Relaxed structures from a DFT study of interstitial B at the Σ5 (210)[001] symmetric tilt grain boundary in fluorite NiSi2

They can include metastable forms and reference structures, such as a clean host or a free molecule. Learned potentials proposed many of the starting structures, and made any amorphous part.

A slab (BNi84Si168), relaxed in r2SCAN with the first 42 atoms held:
253
Lattice="10.7722 0 0 5.3861 12.0437 0 0 0 38.74" pbc="T T F"
Si 4.012 5.509 17.195
Si 6.872 5.541 17.186
Si 9.374 5.605 17.165
Si 12.158 5.59 17.237
Si 12.091 11.531 17.195
Si 6.681 11.626 17.165
Si 9.465 11.612 17.237
Si 14.951 11.562 17.186
Ni 5.518 3.776 17.561
Ni 10.69 3.77 17.592
Ni 7.997 9.792 17.592
Ni 13.597 9.798 17.561
Si 9.658 1.778 18.172
Si 6.965 7.8 18.172
Si 6.601 1.78 18.279
Si 3.908 7.803 18.279
Si 2.777 2.06 18.673
Si 10.856 8.082 18.673
Si 12.164 4.05 19.293
Si 4.039 4.059 19.288
Ni 2.717 5.968 19.281
Si 9.471 10.072 19.293
Si 12.118 10.081 19.288
Ni 10.796 11.989 19.281
Si 9.286 4.133 19.361
Si 6.593 10.155 19.361
Si 6.804 3.947 19.474
Si 14.883 9.969 19.474
Ni 10.624 0.05 19.753
Ni 7.931 6.073 19.753
Si 1.223 1.742 20.458
Si 4.324 1.721 20.476
Ni 6.716 1.801 20.549
Si 9.167 1.834 20.487
Si 12.403 7.743 20.476
Ni 4.023 7.823 20.549
Si 9.302 7.764 20.458
Si 6.474 7.856 20.487
Ni 10.736 3.636 21.116
Ni 8.043 9.658 21.116
Ni 5.267 3.76 21.173
Ni 13.346 9.782 21.173
Si 6.658 7.83 6.466
Si 9.712 1.928 6.66
Si 1.317 2.006 6.661
Si 9.042 8.183 6.775
Ni 7.986 6.115 7.113
Ni 5.476 11.977 7.122
B 10.98 3.591 7.206
Si 6.612 4.229 7.528
Si 9.183 4.28 7.519
Si 7.021 10.135 7.456
Si 4.216 4.072 7.622
Si 12.137 10.23 7.637
Si 14.676 10.243 7.551
Ni 12.678 4.372 7.719
Ni 9.528 10.202 7.717
Ni 7.984 2.381 8.168
Ni 10.917 8.297 8.187
Ni 5.244 8.4 8.169
Ni 2.951 2.22 8.255
Si 4.166 0.35 8.613
Si 6.674 0.528 8.622
Si 3.959 6.47 8.597
Si 12.193 6.475 8.578
Si 9.497 6.581 8.736
Si 9.402 0.548 8.762
Si 1.434 0.571 8.81
Si 6.639 6.642 8.788
Ni 10.774 4.698 9.313
Ni 5.424 4.839 9.52
Ni 8.038 10.8 9.51
Ni 13.446 10.877 9.515
Si 1.445 2.996 9.838
Si 6.726 2.991 9.947
Si 9.396 2.97 9.907
Si 6.69 8.997 9.882
Si 9.483 9.049 9.852
Si 12.15 9.017 9.939
Si 14.774 9.05 9.927
Si 4.125 2.998 9.995
Ni 8.127 7.227 10.534
Ni 13.47 7.188 10.506
Ni 5.405 1.16 10.555
Ni 10.78 1.22 10.555
Si 9.465 5.398 11.086
Si 12.119 5.402 11.073
Si 4.038 5.443 11.177
Si 6.777 5.451 11.188
Si 9.44 11.444 11.168
Si 6.724 11.455 11.182
Si 12.12 11.462 11.206
Si 14.832 11.464 11.184
Ni 5.39 9.63 11.746
Ni 2.707 3.635 11.777
Ni 8.1 3.622 11.75
Ni 10.8 9.644 11.782
Si 1.357 1.843 12.324
Si 4.053 1.808 12.319
Si 6.755 1.805 12.313
Si 9.45 1.832 12.332
Si 4.039 7.821 12.287
Si 6.761 7.846 12.308
Si 12.141 7.823 12.296
Si 9.44 7.86 12.316
Ni 10.79 6.044 12.904
Ni 2.703 0.043 12.969
Ni 8.106 0.041 12.985
Ni 5.397 6.065 12.966
Si 6.74 4.258 13.522
Si 9.455 4.261 13.515
Si 6.753 10.279 13.522
Si 14.819 10.267 13.53
Si 4.052 4.257 13.573
Si 12.131 4.259 13.565
Si 9.439 10.278 13.566
Si 12.136 10.272 13.578
Ni 5.41 2.431 14.079
Ni 10.781 2.453 14.11
Ni 13.486 8.442 14.076
Ni 8.083 8.472 14.098
Si 6.732 6.688 14.742
Si 9.458 6.705 14.723
Si 1.374 0.69 14.761
Si 4.037 0.676 14.779
Si 6.759 0.653 14.759
Si 9.434 0.666 14.755
Si 4.064 6.671 14.753
Si 12.112 6.687 14.75
Ni 8.097 4.907 15.272
Ni 5.402 10.92 15.281
Ni 2.703 4.901 15.367
Ni 10.782 10.924 15.365
Si 4.079 3.058 15.942
Si 6.773 3.059 15.859
Si 9.421 3.101 15.86
Si 4.076 9.073 15.857
Si 6.731 9.116 15.859
Si 12.158 9.077 15.938
Si 12.109 3.091 15.957
Si 9.412 9.11 15.952
Ni 10.768 7.324 16.539
Ni 2.69 1.307 16.558
Ni 8.095 1.274 16.57
Ni 5.404 7.294 16.565
Si 12.157 5.448 21.507
Si 4.002 5.647 21.486
Si 9.464 11.471 21.507
Si 12.081 11.67 21.488
Si 9.384 5.471 21.585
Si 6.691 11.494 21.585
Si 6.712 5.463 21.666
Si 14.791 11.486 21.666
Ni 2.716 1.215 22.197
Ni 10.795 7.237 22.195
Ni 8.157 1.229 22.425
Ni 5.464 7.25 22.424
Si 1.356 3.011 22.842
Si 6.722 3.005 22.783
Si 9.435 9.033 22.842
Si 14.801 9.027 22.783
Si 4.016 3.032 22.877
Si 9.463 3.026 22.933
Si 6.771 9.048 22.934
Si 12.095 9.054 22.877
Ni 8.105 4.832 23.442
Ni 2.673 4.867 23.363
Ni 5.412 10.853 23.442
Ni 10.752 10.889 23.364
Si 1.389 0.596 24.016
Si 4.038 0.62 24.007
Si 9.468 6.618 24.015
Si 12.117 6.641 24.006
Si 6.737 0.591 24.079
Si 9.473 0.591 24.109
Si 4.043 6.613 24.078
Si 6.78 6.613 24.109
Ni 5.387 2.394 24.643
Ni 13.466 8.416 24.643
Ni 10.851 2.388 24.691
Ni 8.158 8.41 24.691
Si 4.048 4.213 25.194
Si 6.74 4.181 25.232
Si 9.461 4.191 25.241
Si 12.161 4.219 25.22
Si 6.768 10.213 25.241
Si 9.468 10.241 25.221
Si 12.128 10.235 25.195
Si 14.819 10.202 25.232
Ni 10.803 6.004 25.789
Ni 8.11 12.026 25.79
Ni 5.393 5.978 25.868
Ni 13.472 12 25.869
Si 4.073 1.768 26.445
Si 12.152 7.79 26.445
Si 1.395 1.757 26.468
Si 6.737 1.776 26.458
Si 9.444 1.756 26.452
Si 4.044 7.798 26.458
Si 6.751 7.777 26.452
Si 9.474 7.778 26.468
Ni 2.746 3.576 27.003
Ni 8.096 3.55 27.009
Ni 5.403 9.572 27.009
Ni 10.825 9.598 27.003
Si 9.424 5.38 27.587
Si 12.163 5.386 27.581
Si 6.731 11.402 27.587
Si 9.47 11.407 27.581
Si 6.749 5.339 27.677
Si 4.069 5.362 27.678
Si 12.148 11.384 27.678
Si 14.828 11.36 27.677
Ni 10.785 1.119 28.191
Ni 5.409 1.158 28.22
Ni 8.092 7.141 28.191
Ni 13.488 7.18 28.22
Si 1.337 2.935 28.802
Si 9.416 8.957 28.802
Si 4.051 2.943 28.889
Si 9.451 2.912 28.852
Si 6.758 8.934 28.853
Si 12.13 8.964 28.889
Si 6.771 2.966 28.96
Si 4.078 8.988 28.96
Ni 10.788 4.751 29.22
Ni 8.095 10.772 29.221
Ni 5.402 4.742 29.411
Ni 13.481 10.763 29.411
Si 3.985 0.489 29.995
Si 6.826 0.528 30.021
Si 12.064 6.511 29.995
Si 4.133 6.55 30.021
Si 9.499 0.49 30.105
Si 6.806 6.512 30.105
Si 1.239 0.381 30.211
Si 9.318 6.403 30.211
Ni 2.582 2.252 30.549
Ni 10.661 8.274 30.549
Ni 8.193 2.322 30.626
Ni 5.5 8.344 30.626
Si 9.597 4.099 31.179
Si 12.043 4.113 31.16
Si 6.904 10.121 31.179
Si 9.35 10.135 31.161
Si 4.048 4.039 31.253
Si 12.127 10.061 31.254
Ni 2.701 5.902 31.626
Ni 10.78 11.924 31.626
Si 6.528 1.871 32.074
Si 3.835 7.892 32.075
Si 4.156 1.773 32.236
Si 12.235 7.795 32.237

A slab (BNi84Si168), relaxed in r2SCAN with the first 42 atoms held:
253
Lattice="10.7722 0 0 5.3861 12.0437 0 0 0 38.74" pbc="T T F"
Si 4.012 5.509 17.195
Si 6.872 5.541 17.186
Si 9.374 5.605 17.165
Si 12.158 5.59 17.237
Si 12.091 11.531 17.195
Si 6.681 11.626 17.165
Si 9.465 11.612 17.237
Si 14.951 11.562 17.186
Ni 5.518 3.776 17.561
Ni 10.69 3.77 17.592
Ni 7.997 9.792 17.592
Ni 13.597 9.798 17.561
Si 9.658 1.778 18.172
Si 6.965 7.8 18.172
Si 6.601 1.78 18.279
Si 3.908 7.803 18.279
Si 2.777 2.06 18.673
Si 10.856 8.082 18.673
Si 12.164 4.05 19.293
Si 4.039 4.059 19.288
Ni 2.717 5.968 19.281
Si 9.471 10.072 19.293
Si 12.118 10.081 19.288
Ni 10.796 11.989 19.281
Si 9.286 4.133 19.361
Si 6.593 10.155 19.361
Si 6.804 3.947 19.474
Si 14.883 9.969 19.474
Ni 10.624 0.05 19.753
Ni 7.931 6.073 19.753
Si 1.223 1.742 20.458
Si 4.324 1.721 20.476
Ni 6.716 1.801 20.549
Si 9.167 1.834 20.487
Si 12.403 7.743 20.476
Ni 4.023 7.823 20.549
Si 9.302 7.764 20.458
Si 6.474 7.856 20.487
Ni 10.736 3.636 21.116
Ni 8.043 9.658 21.116
Ni 5.267 3.76 21.173
Ni 13.346 9.782 21.173
Si 1.46 1.648 6.514
Si 6.716 7.761 6.487
Si 9.883 1.968 6.713
Si 9.085 8.131 6.788
Si 2.777 4.726 7.057
Ni 8.037 6.014 7.134
Ni 5.521 11.905 7.155
Ni 11.622 3.67 7.431
Si 7.037 10.078 7.462
Si 6.577 4.168 7.573
Si 9.411 4.228 7.551
Si 12.169 10.204 7.637
Si 14.692 10.2 7.556
Ni 9.555 10.193 7.711
B 4.468 4.099 7.917
Ni 2.95 2.421 8.129
Ni 8.065 2.359 8.162
Ni 5.274 8.34 8.173
Ni 10.945 8.273 8.179
Si 4.135 0.44 8.568
Si 6.697 0.516 8.596
Si 4.013 6.413 8.623
Si 12.193 6.403 8.572
Si 9.43 0.514 8.756
Si 1.477 0.621 8.804
Si 6.692 6.601 8.798
Si 9.495 6.585 8.767
Ni 10.743 4.792 9.464
Ni 8.066 10.826 9.486
Ni 13.453 10.856 9.52
Ni 5.454 4.827 9.556
Si 1.379 3.002 9.757
Si 9.501 9.053 9.844
Si 4.122 3.007 9.926
Si 6.78 2.981 9.936
Si 9.417 2.99 9.934
Si 6.704 9.009 9.881
Si 12.163 8.995 9.942
Si 14.786 9.027 9.913
Ni 5.409 1.173 10.513
Ni 13.493 7.173 10.511
Ni 10.796 1.213 10.56
Ni 8.115 7.255 10.558
Si 12.136 5.42 11.13
Si 4.048 5.426 11.187
Si 9.434 5.428 11.164
Si 6.795 5.455 11.214
Si 6.737 11.449 11.165
Si 9.462 11.449 11.151
Si 12.12 11.467 11.188
Si 14.836 11.468 11.177
Ni 2.704 3.616 11.734
Ni 5.39 9.64 11.741
Ni 8.097 3.615 11.779
Ni 10.81 9.648 11.786
Si 1.364 1.839 12.323
Si 4.057 1.806 12.282
Si 6.742 1.805 12.303
Si 9.46 1.829 12.333
Si 4.053 7.825 12.294
Si 12.151 7.823 12.296
Si 6.749 7.857 12.319
Si 9.448 7.869 12.323
Ni 2.72 0.038 12.955
Ni 8.099 0.049 12.973
Ni 5.396 6.062 12.978
Ni 10.797 6.062 12.95
Si 6.734 4.251 13.534
Si 9.462 4.262 13.529
Si 12.137 4.253 13.549
Si 6.759 10.283 13.515
Si 14.817 10.276 13.522
Si 4.048 4.247 13.562
Si 9.446 10.278 13.566
Si 12.141 10.276 13.58
Ni 5.394 2.424 14.071
Ni 10.789 2.453 14.112
Ni 13.491 8.446 14.077
Ni 8.082 8.472 14.101
Si 1.382 0.689 14.748
Si 9.433 0.67 14.747
Si 6.735 6.686 14.747
Si 9.457 6.712 14.746
Si 4.038 0.672 14.777
Si 6.753 0.652 14.75
Si 4.063 6.673 14.756
Si 12.119 6.696 14.771
Ni 8.098 4.905 15.278
Ni 5.404 10.926 15.272
Ni 2.704 4.898 15.356
Ni 10.783 10.921 15.37
Si 4.076 3.055 15.94
Si 6.768 3.056 15.854
Si 9.424 3.098 15.861
Si 4.08 9.079 15.857
Si 6.728 9.121 15.86
Si 12.16 9.078 15.94
Si 12.111 3.09 15.959
Si 9.413 9.11 15.955
Ni 2.689 1.304 16.557
Ni 8.093 1.275 16.563
Ni 5.403 7.295 16.566
Ni 10.769 7.327 16.552
Si 12.157 5.449 21.508
Si 4.002 5.647 21.488
Si 9.464 11.471 21.508
Si 12.081 11.669 21.488
Si 9.383 5.471 21.585
Si 6.69 11.493 21.586
Si 6.712 5.463 21.666
Si 14.791 11.486 21.666
Ni 2.716 1.215 22.196
Ni 10.794 7.237 22.196
Ni 8.157 1.229 22.425
Ni 5.464 7.251 22.425
Si 1.355 3.011 22.843
Si 6.722 3.005 22.783
Si 9.435 9.033 22.843
Si 14.801 9.027 22.783
Si 4.016 3.033 22.877
Si 9.463 3.027 22.934
Si 6.77 9.049 22.934
Si 12.095 9.054 22.877
Ni 8.104 4.832 23.442
Ni 2.672 4.867 23.364
Ni 5.411 10.853 23.442
Ni 10.751 10.889 23.364
Si 1.389 0.596 24.017
Si 4.038 0.62 24.007
Si 9.468 6.618 24.017
Si 12.117 6.641 24.007
Si 6.736 0.591 24.079
Si 9.473 0.591 24.11
Si 4.043 6.612 24.078
Si 6.78 6.613 24.11
Ni 5.387 2.394 24.644
Ni 13.466 8.416 24.643
Ni 10.85 2.388 24.691
Ni 8.157 8.411 24.691
Si 4.048 4.213 25.195
Si 6.739 4.181 25.232
Si 9.46 4.191 25.241
Si 12.16 4.219 25.221
Si 6.767 10.213 25.242
Si 9.467 10.241 25.221
Si 12.127 10.235 25.195
Si 14.818 10.203 25.232
Ni 10.803 6.004 25.79
Ni 8.11 12.026 25.79
Ni 5.393 5.978 25.869
Ni 13.472 12 25.869
Si 4.072 1.769 26.446
Si 12.151 7.79 26.446
Si 1.394 1.757 26.468
Si 6.737 1.776 26.459
Si 9.444 1.756 26.452
Si 4.044 7.798 26.458
Si 6.75 7.778 26.452
Si 9.474 7.779 26.468
Ni 2.746 3.576 27.004
Ni 8.096 3.55 27.009
Ni 5.403 9.572 27.009
Ni 10.825 9.598 27.004
Si 9.423 5.381 27.587
Si 12.162 5.386 27.581
Si 6.73 11.402 27.587
Si 9.469 11.408 27.581
Si 6.748 5.339 27.678
Si 4.069 5.362 27.679
Si 12.148 11.384 27.679
Si 14.827 11.361 27.678
Ni 10.784 1.12 28.192
Ni 5.409 1.158 28.221
Ni 8.091 7.142 28.191
Ni 13.488 7.18 28.221
Si 1.337 2.936 28.803
Si 9.416 8.957 28.803
Si 4.051 2.943 28.89
Si 9.451 2.912 28.853
Si 6.758 8.934 28.853
Si 12.13 8.965 28.889
Si 6.77 2.966 28.961
Si 4.077 8.988 28.961
Ni 10.787 4.751 29.221
Ni 8.094 10.773 29.221
Ni 5.402 4.742 29.411
Ni 13.481 10.763 29.412
Si 3.985 0.489 29.996
Si 6.825 0.529 30.022
Si 12.064 6.511 29.996
Si 4.132 6.55 30.022
Si 9.498 0.49 30.105
Si 6.805 6.512 30.105
Si 1.238 0.382 30.212
Si 9.317 6.404 30.212
Ni 2.581 2.252 30.55
Ni 10.66 8.274 30.55
Ni 8.193 2.322 30.627
Ni 5.5 8.344 30.627
Si 9.596 4.099 31.18
Si 12.043 4.113 31.161
Si 6.903 10.121 31.18
Si 9.35 10.135 31.161
Si 4.048 4.039 31.254
Si 12.127 10.061 31.255
Ni 2.7 5.902 31.627
Ni 10.779 11.924 31.627
Si 6.529 1.87 32.076
Si 3.835 7.892 32.075
Si 4.156 1.774 32.237
Si 12.234 7.795 32.237
